Relaxed structures from a DFT study of the etch step (*Si)SiF3 → *SiF + SiF2(g) (SiF2 leaving; once the site has reacted with 2 F2) on Si0.5Ge0.5(100)-(2×1), with one F on each dimer atom

They can include metastable forms and reference structures, such as a clean host or a free molecule. Learned potentials proposed many of the starting structures, and made any amorphous part.

A slab (F12Ge28H16Si28), relaxed in r2SCAN+rVV10 with the first 32 atoms held:
84
Lattice="11.0667 0 0 0 11.0667 0 0 0 22.5" pbc="T T F"
H 3.6 0.84 6.01
H 9.12 0.84 6.01
H 4.7 1.92 6.02
H 10.26 1.95 6.04
H 0.81 3.58 6.04
H 6.37 3.6 6.02
H 1.93 4.68 6.03
H 7.48 4.72 6.05
H 9.13 6.33 6.04
H 3.58 6.37 6
H 4.72 7.49 6.04
H 10.24 7.5 6.04
H 0.83 9.1 6.05
H 6.34 9.12 6.04
H 1.93 10.23 6.02
H 7.47 10.22 6.02
Ge 2.77 0 6.96
Ge 8.3 0 6.96
Si 0 2.77 6.96
Ge 5.53 2.77 6.96
Ge 2.77 5.53 6.96
Si 8.3 5.53 6.96
Si 0 8.3 6.96
Si 5.53 8.3 6.96
Si 1.38 1.38 8.34
Ge 6.92 1.38 8.34
Si 4.15 4.15 8.34
Ge 9.68 4.15 8.34
Si 1.38 6.92 8.34
Si 6.92 6.92 8.34
Ge 4.15 9.68 8.34
Ge 9.68 9.68 8.34
Si 2.729 2.804 9.66
Si 0.026 5.528 9.723
Ge 5.536 5.533 9.721
Ge 2.75 8.283 9.744
Si 8.271 8.283 9.687
Si 5.549 11.043 9.682
Ge -0.001 0.039 9.767
Ge 8.331 2.748 9.787
Ge 4.092 1.336 10.953
Si 1.4 4.148 11.109
Si 6.915 4.149 11.076
Ge 9.605 6.872 11.068
Si 1.385 9.685 11.078
Ge 6.931 9.689 11.1
Si 9.722 1.418 11.221
Ge 4.196 6.951 11.212
Ge 5.535 2.695 12.323
Ge 11.043 8.311 12.408
Si 2.754 11.055 12.386
Si 0.061 2.804 12.539
Si 8.177 5.51 12.481
Ge 2.753 5.532 12.598
Si 5.58 8.381 12.58
Ge 8.342 11.049 12.589
Si 1.418 1.316 13.818
Ge 4.137 3.928 13.836
Si 4.114 9.768 13.831
Ge 6.788 1.339 13.906
Ge 9.703 4.268 13.851
Si 6.969 6.995 13.89
Si 9.811 9.702 13.919
Ge 1.319 6.966 13.956
F 5.568 4.521 14.784
Ge 8.354 2.716 15.132
Ge 8.879 7.856 15.069
Ge 2.254 8.909 15.069
Si 0.516 10.645 15.102
Si 4.998 0.401 15.171
Ge 3.237 2.11 15.161
Si 10.56 6.067 15.168
F 4.082 6.393 15.523
F 9.542 1.516 15.633
Si 5.624 6.713 15.778
F 5.56 8.236 16.234
F 7.795 3.364 16.625
F 0.298 10.95 16.645
F 5.413 0.014 16.652
F 10.878 5.635 16.664
F 8.388 8.211 16.705
F 2.656 8.59 16.732
F 2.728 2.584 16.751
F 6.161 5.882 16.986

A slab (F10Ge28H16Si27), relaxed in r2SCAN+rVV10 with the first 32 atoms held:
81
Lattice="11.0667 0 0 0 11.0667 0 0 0 22.5" pbc="T T F"
H 3.6 0.84 6.01
H 9.12 0.84 6.01
H 4.7 1.92 6.02
H 10.26 1.95 6.04
H 0.81 3.58 6.04
H 6.37 3.6 6.02
H 1.93 4.68 6.03
H 7.48 4.72 6.05
H 9.13 6.33 6.04
H 3.58 6.37 6
H 4.72 7.49 6.04
H 10.24 7.5 6.04
H 0.83 9.1 6.05
H 6.34 9.12 6.04
H 1.93 10.23 6.02
H 7.47 10.22 6.02
Ge 2.77 0 6.96
Ge 8.3 0 6.96
Si 0 2.77 6.96
Ge 5.53 2.77 6.96
Ge 2.77 5.53 6.96
Si 8.3 5.53 6.96
Si 0 8.3 6.96
Si 5.53 8.3 6.96
Si 1.38 1.38 8.34
Ge 6.92 1.38 8.34
Si 4.15 4.15 8.34
Ge 9.68 4.15 8.34
Si 1.38 6.92 8.34
Si 6.92 6.92 8.34
Ge 4.15 9.68 8.34
Ge 9.68 9.68 8.34
Si 5.536 0.004 9.739
Si 2.747 2.79 9.668
Si 0.043 5.517 9.67
Ge 5.538 5.528 9.719
Ge 2.751 8.275 9.742
Si 8.263 8.298 9.678
Ge 11.065 0.038 9.766
Ge 8.323 2.737 9.789
Ge 9.709 6.93 10.97
Ge 4.154 1.454 11.078
Si 1.339 4.101 11.051
Si 6.947 4.177 11.078
Ge 6.898 9.642 11.143
Si 1.416 9.709 11.07
Si 9.695 1.388 11.222
Ge 4.15 6.893 11.209
Si 8.343 5.552 12.32
Ge 11.06 8.349 12.4
Si 2.789 11.061 12.386
Si 0.051 2.755 12.528
Ge 5.563 2.909 12.532
Ge 2.632 5.476 12.52
Si 5.539 8.272 12.618
Ge 8.302 11.039 12.607
Si 1.364 1.223 13.809
Ge 9.725 4.267 13.807
Si 7.067 6.861 13.776
Si 4.115 9.731 13.831
Ge 1.293 6.946 13.924
Si 9.744 9.641 13.925
Ge 6.788 1.362 13.957
Ge 3.889 4.029 13.997
F 6.388 5.713 14.673
Ge 8.381 2.745 15.138
Ge 8.822 7.787 15.101
Ge 2.253 8.862 15.056
Si 0.467 10.561 15.103
Si 4.978 0.378 15.167
Ge 3.151 2.025 15.16
Si 10.556 6.044 15.169
F 4.135 5.126 15.339
F 9.593 1.603 15.698
F 7.797 3.475 16.586
F 10.914 5.584 16.647
F 0.258 10.88 16.644
F 5.379 11.015 16.643
F 8.29 8.236 16.697
F 2.711 8.503 16.696
F 2.648 2.423 16.772

A slab (F10Ge28H16Si27), relaxed in r2SCAN+rVV10 with the first 32 atoms held:
81
Lattice="11.0667 0 0 0 11.0667 0 0 0 22.5" pbc="T T F"
H 3.6 0.84 6.01
H 9.12 0.84 6.01
H 4.7 1.92 6.02
H 10.26 1.95 6.04
H 0.81 3.58 6.04
H 6.37 3.6 6.02
H 1.93 4.68 6.03
H 7.48 4.72 6.05
H 9.13 6.33 6.04
H 3.58 6.37 6
H 4.72 7.49 6.04
H 10.24 7.5 6.04
H 0.83 9.1 6.05
H 6.34 9.12 6.04
H 1.93 10.23 6.02
H 7.47 10.22 6.02
Ge 2.77 0 6.96
Ge 8.3 0 6.96
Si 0 2.77 6.96
Ge 5.53 2.77 6.96
Ge 2.77 5.53 6.96
Si 8.3 5.53 6.96
Si 0 8.3 6.96
Si 5.53 8.3 6.96
Si 1.38 1.38 8.34
Ge 6.92 1.38 8.34
Si 4.15 4.15 8.34
Ge 9.68 4.15 8.34
Si 1.38 6.92 8.34
Si 6.92 6.92 8.34
Ge 4.15 9.68 8.34
Ge 9.68 9.68 8.34
Si 2.726 2.807 9.662
Si 0.028 5.526 9.735
Ge 5.538 5.529 9.719
Ge 2.749 8.28 9.741
Si 8.277 8.281 9.684
Si 5.548 11.047 9.675
Ge 11.063 0.041 9.767
Ge 8.33 2.751 9.79
Ge 4.092 1.338 10.947
Si 1.408 4.147 11.13
Si 6.915 4.152 11.083
Ge 9.6 6.872 11.081
Si 1.384 9.683 11.071
Ge 6.951 9.707 11.08
Si 9.724 1.424 11.225
Ge 4.192 6.941 11.204
Ge 5.533 2.689 12.317
Ge 11.056 8.302 12.409
Si 2.74 11.066 12.372
Si 8.141 5.533 12.508
Si 5.571 8.408 12.525
Si 0.051 2.813 12.554
Ge 2.783 5.521 12.629
Ge 8.354 11.05 12.595
Si 1.402 1.306 13.821
Si 4.113 9.772 13.789
Ge 6.79 1.337 13.904
Ge 4.172 3.904 13.877
Ge 9.681 4.283 13.862
Si 6.952 7.099 13.899
Si 9.82 9.683 13.915
Ge 1.324 6.952 13.965
F 5.576 4.373 14.853
Si 4.994 0.384 15.149
Ge 8.349 2.712 15.143
F 5.924 6.738 15.073
Ge 8.875 7.865 15.107
Ge 2.28 8.899 15.052
Si 0.522 10.625 15.104
Ge 3.223 2.083 15.159
Si 10.556 6.07 15.189
F 9.557 1.507 15.596
F 0.303 10.926 16.647
F 5.412 10.989 16.611
F 7.826 3.315 16.666
F 10.891 5.626 16.677
F 8.378 8.309 16.715
F 2.774 8.549 16.685
F 2.72 2.535 16.759

A slab (F10Ge28H16Si27), relaxed in r2SCAN+rVV10 with the first 32 atoms held:
81
Lattice="11.0667 0 0 0 11.0667 0 0 0 22.5" pbc="T T F"
H 3.6 0.84 6.01
H 9.12 0.84 6.01
H 4.7 1.92 6.02
H 10.26 1.95 6.04
H 0.81 3.58 6.04
H 6.37 3.6 6.02
H 1.93 4.68 6.03
H 7.48 4.72 6.05
H 9.13 6.33 6.04
H 3.58 6.37 6
H 4.72 7.49 6.04
H 10.24 7.5 6.04
H 0.83 9.1 6.05
H 6.34 9.12 6.04
H 1.93 10.23 6.02
H 7.47 10.22 6.02
Ge 2.77 0 6.96
Ge 8.3 0 6.96
Si 0 2.77 6.96
Ge 5.53 2.77 6.96
Ge 2.77 5.53 6.96
Si 8.3 5.53 6.96
Si 0 8.3 6.96
Si 5.53 8.3 6.96
Si 1.38 1.38 8.34
Ge 6.92 1.38 8.34
Si 4.15 4.15 8.34
Ge 9.68 4.15 8.34
Si 1.38 6.92 8.34
Si 6.92 6.92 8.34
Ge 4.15 9.68 8.34
Ge 9.68 9.68 8.34
Si 5.536 0.004 9.739
Si 2.747 2.79 9.668
Si 0.043 5.517 9.669
Ge 5.538 5.528 9.719
Ge 2.752 8.275 9.742
Si 8.263 8.298 9.678
Ge 11.065 0.038 9.766
Ge 8.323 2.738 9.788
Si 1.339 4.101 11.05
Ge 9.71 6.931 10.969
Ge 4.155 1.455 11.077
Si 6.947 4.178 11.078
Ge 6.898 9.642 11.143
Si 1.416 9.71 11.069
Si 9.695 1.388 11.222
Ge 4.15 6.893 11.209
Si 8.344 5.553 12.318
Ge 11.06 8.349 12.399
Si 2.789 11.061 12.385
Si 0.051 2.755 12.527
Ge 5.563 2.91 12.53
Ge 2.631 5.476 12.519
Si 5.539 8.272 12.618
Ge 8.302 11.039 12.607
Si 1.363 1.223 13.808
Ge 9.726 4.268 13.804
Si 7.068 6.861 13.775
Si 4.116 9.731 13.83
Ge 1.294 6.946 13.923
Si 9.744 9.64 13.924
Ge 6.788 1.364 13.956
Ge 3.888 4.028 13.995
F 6.389 5.71 14.668
Ge 8.388 2.741 15.133
Ge 8.823 7.786 15.101
Ge 2.252 8.864 15.055
Si 0.466 10.562 15.101
Si 4.976 0.38 15.165
Ge 3.15 2.025 15.158
Si 10.558 6.044 15.169
F 4.136 5.125 15.338
F 9.605 1.59 15.669
F 7.825 3.454 16.598
F 10.916 5.582 16.645
F 0.26 10.88 16.643
F 5.377 11.019 16.641
F 8.294 8.237 16.697
F 2.71 8.505 16.695
F 2.649 2.424 16.771

A slab (F10Ge28H16Si27), relaxed in r2SCAN+rVV10 with the first 32 atoms held:
81
Lattice="11.0667 0 0 0 11.0667 0 0 0 22.5" pbc="T T F"
H 3.6 0.84 6.01
H 9.12 0.84 6.01
H 4.7 1.92 6.02
H 10.26 1.95 6.04
H 0.81 3.58 6.04
H 6.37 3.6 6.02
H 1.93 4.68 6.03
H 7.48 4.72 6.05
H 9.13 6.33 6.04
H 3.58 6.37 6
H 4.72 7.49 6.04
H 10.24 7.5 6.04
H 0.83 9.1 6.05
H 6.34 9.12 6.04
H 1.93 10.23 6.02
H 7.47 10.22 6.02
Ge 2.77 0 6.96
Ge 8.3 0 6.96
Si 0 2.77 6.96
Ge 5.53 2.77 6.96
Ge 2.77 5.53 6.96
Si 8.3 5.53 6.96
Si 0 8.3 6.96
Si 5.53 8.3 6.96
Si 1.38 1.38 8.34
Ge 6.92 1.38 8.34
Si 4.15 4.15 8.34
Ge 9.68 4.15 8.34
Si 1.38 6.92 8.34
Si 6.92 6.92 8.34
Ge 4.15 9.68 8.34
Ge 9.68 9.68 8.34
Si 2.726 2.807 9.66
Si 0.024 5.527 9.734
Ge 5.54 5.529 9.719
Ge 2.75 8.282 9.74
Si 8.277 8.28 9.685
Si 5.55 11.043 9.675
Ge 11.063 0.042 9.767
Ge 8.33 2.753 9.792
Ge 4.09 1.333 10.941
Si 1.403 4.147 11.124
Si 6.914 4.153 11.088
Ge 9.595 6.87 11.087
Si 1.384 9.684 11.071
Ge 6.95 9.701 11.084
Si 9.725 1.424 11.224
Ge 4.192 6.942 11.202
Ge 5.53 2.681 12.312
Si 2.741 0 12.373
Ge 11.057 8.303 12.407
Si 8.134 5.533 12.52
Si 5.57 8.402 12.534
Si 0.053 2.813 12.554
Ge 2.776 5.521 12.615
Ge 8.356 11.049 12.592
Si 1.417 1.319 13.824
Si 4.113 9.775 13.79
Ge 6.793 1.337 13.899
Ge 4.174 3.918 13.859
Ge 9.683 4.283 13.864
Si 6.958 7.107 13.921
Si 9.832 9.693 13.913
Ge 1.328 6.953 13.961
F 5.6 4.449 14.77
Si 5 0.387 15.148
Ge 8.348 2.714 15.14
F 5.961 6.793 15.133
Ge 8.894 7.875 15.107
Ge 2.282 8.901 15.052
Si 0.533 10.637 15.103
Ge 3.243 2.101 15.162
Si 10.564 6.071 15.187
F 9.547 1.51 15.614
F 0.308 10.933 16.646
F 5.418 10.992 16.61
F 7.802 3.328 16.652
F 10.902 5.629 16.676
F 8.402 8.316 16.718
F 2.77 8.552 16.687
F 2.734 2.549 16.76
